Relaxed structures: R-3m RbLuS2(10-14) on R-3m TlBiS2(10-14)

1 cell of RbLuS2(10-14) on 1 of TlBiS2(10-14), with [1-210] along [1-210]; the film is strained by +3.9% and −1.3% in the plane and −0.1% along its normal. The learned potential PET-MAD placed the film on the substrate, for up to three pairs of terminations. DFT then relaxed up to 6 Å on each side of the interface, with the rest of the substrate held and the rest of the film rigid, and the same atoms of each slab alone.

The interface (8 Bi, 7 Lu, 7 Rb, 30 S and 8 Tl atoms), relaxed in r2SCAN+rVV10:
60
Lattice="4.1005 0 0 0 8.7439 0 0 0 56" pbc="T T F"
Tl 2.053 3.996 7.028
S 4.098 6.498 7.239
Bi 2.046 8.302 7.349
S 4.097 1.662 7.412
S 2.055 8.417 9.943
Bi 0.005 1.71 10.085
Tl 0.007 6.008 10.211
S 2.057 3.604 10.264
S 0 1.541 13.054
Bi 2.05 3.501 13.199
Tl 2.05 7.873 13.199
S 0 5.462 13.345
S 2.05 3.464 16.04
Tl 0 1.052 16.185
Bi 0 5.424 16.185
S 2.05 7.385 16.33
S 0 5.387 19.025
Tl 2.05 2.975 19.17
Bi 2.05 7.347 19.17
S 0 0.564 19.316
S 2.05 7.31 22.011
Bi 0 0.526 22.156
Tl 0 4.898 22.156
S 2.05 2.487 22.301
S 4.099 0.523 25.007
Bi 2.049 2.492 25.131
Tl 2.049 6.833 25.147
S 4.099 4.443 25.263
S 2.047 2.465 27.945
Tl 4.097 8.686 28.097
Bi 4.096 4.399 28.163
S 2.046 6.352 28.441
S 4.096 4.359 30.921
Rb 2.047 1.711 31.066
Lu 2.046 6.17 31.133
S 4.096 7.923 31.359
S 2.044 6.062 33.802
Lu 4.095 7.847 34.047
Rb 4.092 3.467 34.054
S 2.044 0.892 34.287
S 4.095 7.739 36.714
Lu 2.043 0.816 36.968
Rb 2.045 5.188 36.971
S 4.092 2.636 37.227
S 2.045 0.731 39.645
Lu 4.094 2.552 39.899
Rb 4.095 6.924 39.901
S 2.042 4.372 40.157
S 4.095 2.466 42.576
Lu 2.043 4.287 42.83
Rb 2.045 8.659 42.833
S 4.092 6.107 43.088
S 2.044 4.191 45.542
Rb 4.096 1.663 45.785
Lu 4.092 5.963 45.774
S 2.041 7.804 45.897
S 4.095 6.021 48.457
Lu 2.04 7.875 48.451
S 4.09 0.769 48.918
Rb 2.046 3.444 48.963

The strained slab of R-3m RbLuS2(10-14) alone (7 Lu, 7 Rb and 14 S atoms), relaxed in r2SCAN+rVV10:
28
Lattice="4.1005 0 0 0 8.7439 0 0 0 32" pbc="T T F"
Rb 2.048 1.665 6.928
S 4.097 4.352 6.992
S 4.097 7.822 7.444
Lu 2.046 5.988 7.454
S 2.047 6.048 9.999
Rb 4.099 3.429 10.123
Lu 4.096 7.875 10.129
S 2.046 0.888 10.357
S 4.095 7.733 12.809
Lu 2.043 0.81 13.063
Rb 2.045 5.182 13.066
S 4.092 2.63 13.322
S 2.045 0.725 15.74
Lu 4.094 2.546 15.994
Rb 4.095 6.918 15.997
S 2.042 4.366 16.253
S 4.095 2.46 18.671
Lu 2.043 4.281 18.925
Rb 2.045 8.653 18.928
S 4.092 6.101 19.184
S 2.044 4.185 21.637
Rb 4.096 1.657 21.88
Lu 4.092 5.957 21.87
S 2.041 7.798 21.992
Lu 2.04 7.869 24.546
S 4.095 6.015 24.552
S 4.09 0.763 25.013
Rb 2.046 3.438 25.058
